Relaxed structures: Pnma LaLuO3(100) on R-3m NaErS2(10-14)

2 cells of LaLuO3(100) on 3 of NaErS2(10-14), with [010] along [20-2-1]; the film is strained by +1.6% and −4.1% in the plane and +1.2% along its normal. The learned potential PET-MAD placed the film on the substrate, for up to three pairs of terminations. DFT then relaxed up to 6 Å on each side of the interface, with the rest of the substrate held and the rest of the film rigid, and the same atoms of each slab alone.

The interface (21 Er, 28 La, 28 Lu, 21 Na, 84 O and 42 S atoms), relaxed in r2SCAN+rVV10:
224
Lattice="0 7.9543 0 -11.7419 0 0 0 0 53.76" pbc="T T F"
S -9.782 6.401 7.219
S -5.868 6.401 7.219
S -1.954 6.401 7.219
Na -11.739 4.329 7.345
Na -7.825 4.329 7.345
Na -3.911 4.329 7.345
S -9.784 2.152 7.426
S -5.87 2.152 7.426
S -1.956 2.152 7.426
Er -7.827 0.222 7.513
Er -3.913 0.222 7.513
Er 0.001 0.222 7.513
S -7.828 0.381 10.158
S -3.914 0.381 10.158
S 0 0.381 10.158
Er -9.785 2.307 10.159
Er -5.871 2.307 10.159
Er -1.957 2.307 10.159
Na -9.786 6.241 10.151
Na -5.872 6.241 10.151
Na -1.958 6.241 10.151
S -7.829 4.182 10.251
S -3.915 4.182 10.251
S -0.001 4.182 10.251
S -9.785 2.354 12.926
S -5.871 2.354 12.926
S -1.957 2.354 12.926
Na -7.828 0.251 13.005
Na -3.914 0.251 13.005
Na 0 0.251 13.005
Er -7.828 4.228 13.005
Er -3.914 4.228 13.005
Er 0 4.228 13.005
S -9.785 6.102 13.085
S -5.871 6.102 13.085
S -1.957 6.102 13.085
S -7.828 4.28 15.716
S -3.914 4.28 15.716
S 0 4.28 15.716
Na -9.785 2.177 15.795
Na -5.871 2.177 15.795
Na -1.957 2.177 15.795
Er -9.785 6.154 15.795
Er -5.871 6.154 15.795
Er -1.957 6.154 15.795
S -7.828 0.073 15.874
S -3.914 0.073 15.874
S 0 0.073 15.874
S -9.785 6.206 18.505
S -5.871 6.206 18.505
S -1.957 6.206 18.505
Er -7.828 0.125 18.584
Er -3.914 0.125 18.584
Er 0 0.125 18.584
Na -7.828 4.103 18.584
Na -3.914 4.103 18.584
Na 0 4.103 18.584
S -9.785 1.999 18.663
S -5.871 1.999 18.663
S -1.957 1.999 18.663
S -7.827 0.188 21.249
S -3.895 0.174 21.332
S -0.016 0.17 21.331
S -7.827 3.942 21.307
Er -9.837 2.046 21.352
Er -5.824 2.039 21.354
Na -9.834 6.042 21.434
Na -5.825 6.042 21.375
Na -1.949 6.006 21.367
Er -1.947 2.079 21.489
S -3.902 3.934 21.576
S -0.008 3.941 21.604
Er -7.835 3.997 23.843
S -9.655 2.075 24.011
S -5.994 2.09 24.041
Na -7.827 7.91 23.95
S -1.946 2.07 24.219
S -5.948 5.831 24.265
Na -11.549 0.062 24.413
Na -4.104 0.051 24.366
Er -4.044 3.89 24.412
S -9.677 5.792 24.428
Er -11.585 3.864 24.481
S -1.939 5.612 25.257
O -4.665 3.815 26.455
O -4.841 0.226 26.628
O -10.977 3.775 26.555
O -10.903 0.244 26.701
O -8.089 2.064 27.104
La -5.776 6.055 27.251
La -11.654 6.07 27.42
Lu -8.949 0.171 27.576
O -2.28 2.053 27.579
Lu -8.966 3.941 27.554
Lu -3.018 0.093 27.675
La -5.861 2.041 27.663
Lu -2.924 4.047 27.675
O -9.316 6.025 27.819
La -0.059 1.991 27.916
O -3.646 6.034 28.071
O -7.042 4.44 28.594
O -7.043 7.602 28.642
O -1.175 4.559 28.837
O -1.189 7.554 28.809
O -9.939 3.568 29.347
O -9.906 0.52 29.399
O -4.044 3.608 29.438
O -4.032 0.507 29.47
O -6.598 2.055 30.179
La -8.661 6.04 30.203
O -0.64 2.053 30.341
La -2.894 6.038 30.347
Lu -5.872 0.095 30.525
Lu -5.871 4.018 30.507
Lu -11.716 0.052 30.599
Lu -11.716 4.057 30.584
O -10.942 6.032 30.798
O -5.252 6.032 30.837
La -8.821 2.061 30.897
La -2.931 2.067 30.852
O -7.667 4.458 31.697
O -7.661 7.603 31.71
O -1.726 4.522 31.782
O -1.722 7.54 31.787
O -10.584 0.521 32.41
O -4.713 0.521 32.41
O -10.583 3.595 32.409
O -4.712 3.595 32.409
O -8.052 2.057 33.265
O -2.181 2.057 33.265
La -5.879 6.034 33.258
La -0.008 6.034 33.258
Lu -8.767 0.069 33.571
Lu -2.896 0.069 33.571
Lu -8.767 4.046 33.571
Lu -2.896 4.046 33.571
La -11.654 2.057 33.879
La -5.783 2.057 33.879
O -9.484 6.034 33.879
O -3.613 6.034 33.879
O -6.948 4.498 34.729
O -1.077 4.498 34.729
O -6.943 7.575 34.725
O -1.072 7.575 34.725
O -9.881 0.519 35.427
O -4.01 0.519 35.427
O -9.882 3.595 35.425
O -4.011 3.595 35.425
O -6.544 2.059 36.275
O -0.673 2.059 36.275
La -8.718 6.035 36.275
La -2.847 6.035 36.275
Lu -11.701 0.069 36.581
Lu -5.83 0.069 36.581
Lu -11.701 4.048 36.58
Lu -5.83 4.048 36.58
La -8.813 2.058 36.892
La -2.942 2.058 36.892
O -10.983 6.036 36.892
O -5.112 6.036 36.892
O -7.646 4.5 37.745
O -1.775 4.5 37.745
O -7.65 7.572 37.743
O -1.779 7.572 37.743
O -10.584 0.521 38.436
O -4.713 0.521 38.436
O -10.583 3.595 38.435
O -4.712 3.595 38.435
O -8.052 2.057 39.291
O -2.181 2.057 39.291
La -5.879 6.034 39.284
La -0.008 6.034 39.284
Lu -8.767 0.069 39.596
Lu -2.896 0.069 39.596
Lu -8.767 4.046 39.597
Lu -2.896 4.046 39.597
La -11.654 2.057 39.905
La -5.783 2.057 39.905
O -9.484 6.034 39.905
O -3.613 6.034 39.905
O -6.948 4.498 40.754
O -1.077 4.498 40.754
O -6.943 7.575 40.751
O -1.072 7.575 40.751
O -9.881 0.519 41.452
O -4.01 0.519 41.452
O -9.882 3.595 41.451
O -4.011 3.595 41.451
La -8.713 6.035 42.255
La -2.842 6.035 42.255
O -6.522 2.059 42.354
O -0.651 2.059 42.354
Lu -11.667 0.062 42.639
Lu -5.796 0.062 42.639
Lu -11.668 4.056 42.639
Lu -5.797 4.056 42.639
La -8.855 2.057 42.974
La -2.984 2.057 42.974
O -10.947 6.036 42.96
O -5.076 6.036 42.96
O -7.663 4.495 43.729
O -1.792 4.495 43.729
O -7.664 7.575 43.726
O -1.794 7.575 43.726
O -10.459 0.551 44.441
O -4.588 0.551 44.441
O -10.46 3.564 44.441
O -4.589 3.564 44.441
O -8.189 2.058 45.4
O -2.318 2.058 45.4
La -11.619 6.035 45.455
La -5.748 6.035 45.455
Lu -8.593 4.159 45.573
Lu -2.722 4.159 45.573
Lu -8.593 7.912 45.571
Lu -2.722 7.912 45.571
La -5.903 2.058 45.86
La -0.032 2.058 45.86
O -9.439 6.035 46.066
O -3.568 6.035 46.066
O -6.668 4.187 46.496
O -0.797 4.187 46.496
O -6.669 7.88 46.494
O -0.798 7.88 46.494

The strained slab of Pnma LaLuO3(100) alone (28 La, 28 Lu and 84 O atoms), relaxed in r2SCAN+rVV10:
140
Lattice="0 7.9543 0 -11.7419 0 0 0 0 33.6" pbc="T T F"
O -10.859 0.219 6.926
O -4.988 0.219 6.926
O -10.859 3.918 6.926
O -4.988 3.919 6.925
O -8.12 2.069 7.337
O -2.249 2.069 7.337
La -11.631 6.046 7.58
La -5.76 6.046 7.58
Lu -8.946 0.191 7.831
Lu -3.075 0.191 7.831
Lu -8.947 3.947 7.83
Lu -3.075 3.947 7.83
O -9.281 6.046 7.94
O -3.41 6.046 7.94
La -5.926 2.069 7.955
La -0.055 2.068 7.955
O -7.089 4.511 8.967
O -1.218 4.512 8.968
O -7.089 7.58 8.968
O -1.218 7.58 8.967
O -9.889 0.526 9.652
O -4.018 0.526 9.652
O -9.889 3.611 9.652
O -4.019 3.61 9.651
La -8.669 6.045 10.429
La -2.798 6.045 10.429
O -6.57 2.068 10.454
O -0.699 2.068 10.454
Lu -11.73 0.091 10.758
Lu -5.859 0.091 10.758
Lu -11.73 4.046 10.758
Lu -5.859 4.045 10.758
O -11.012 6.045 10.961
O -5.141 6.045 10.96
La -8.812 2.068 11.116
La -2.941 2.068 11.116
O -7.616 4.521 11.966
O -1.745 4.522 11.966
O -7.617 7.569 11.966
O -1.746 7.569 11.966
O -10.587 0.531 12.62
O -4.716 0.531 12.62
O -10.587 3.605 12.619
O -4.716 3.605 12.619
O -8.056 2.067 13.474
O -2.185 2.067 13.474
La -5.883 6.045 13.467
La -0.011 6.045 13.467
Lu -8.771 0.079 13.78
Lu -2.9 0.079 13.78
Lu -8.77 4.056 13.781
Lu -2.899 4.056 13.781
La -11.658 2.068 14.089
La -5.787 2.068 14.089
O -9.487 6.045 14.089
O -3.616 6.045 14.089
O -6.952 4.509 14.938
O -1.081 4.509 14.938
O -6.947 7.585 14.935
O -1.076 7.585 14.935
O -9.884 0.53 15.636
O -4.013 0.53 15.636
O -9.886 3.605 15.635
O -4.015 3.605 15.635
O -6.547 2.069 16.484
O -0.676 2.069 16.484
La -8.721 6.045 16.484
La -2.85 6.045 16.484
Lu -11.704 0.08 16.791
Lu -5.833 0.08 16.791
Lu -11.705 4.059 16.79
Lu -5.834 4.059 16.79
La -8.817 2.068 17.102
La -2.946 2.068 17.102
O -10.986 6.046 17.102
O -5.115 6.046 17.102
O -7.65 4.51 17.954
O -1.779 4.51 17.954
O -7.653 7.583 17.952
O -1.782 7.583 17.952
O -10.587 0.531 18.645
O -4.716 0.531 18.645
O -10.587 3.605 18.644
O -4.716 3.605 18.644
O -8.056 2.067 19.5
O -2.185 2.067 19.5
La -5.883 6.045 19.493
La -0.011 6.045 19.493
Lu -8.771 0.079 19.806
Lu -2.9 0.079 19.806
Lu -8.77 4.056 19.806
Lu -2.899 4.056 19.806
La -11.658 2.068 20.114
La -5.787 2.068 20.114
O -9.487 6.045 20.114
O -3.616 6.045 20.114
O -6.952 4.509 20.964
O -1.081 4.509 20.964
O -6.947 7.585 20.96
O -1.076 7.585 20.96
O -9.884 0.53 21.662
O -4.013 0.53 21.662
O -9.886 3.605 21.66
O -4.015 3.605 21.66
La -8.717 6.046 22.465
La -2.846 6.046 22.465
O -6.526 2.07 22.563
O -0.654 2.07 22.563
Lu -11.671 0.073 22.849
Lu -5.8 0.073 22.849
Lu -11.672 4.066 22.848
Lu -5.801 4.066 22.848
La -8.859 2.068 23.183
La -2.988 2.068 23.183
O -10.951 6.047 23.17
O -5.08 6.047 23.17
O -7.666 4.505 23.938
O -1.795 4.505 23.938
O -7.668 7.586 23.936
O -1.797 7.586 23.936
O -10.463 0.562 24.65
O -4.592 0.562 24.65
O -10.463 3.574 24.651
O -4.593 3.574 24.651
O -8.193 2.068 25.609
O -2.322 2.068 25.609
La -11.623 6.045 25.664
La -5.752 6.045 25.664
Lu -8.597 4.17 25.783
Lu -2.726 4.17 25.783
Lu -8.597 7.922 25.781
Lu -2.726 7.922 25.781
La -5.907 2.068 26.07
La -0.036 2.068 26.07
O -9.442 6.045 26.276
O -3.571 6.045 26.276
O -6.671 4.198 26.706
O -0.801 4.198 26.706
O -6.673 7.89 26.703
O -0.802 7.89 26.703
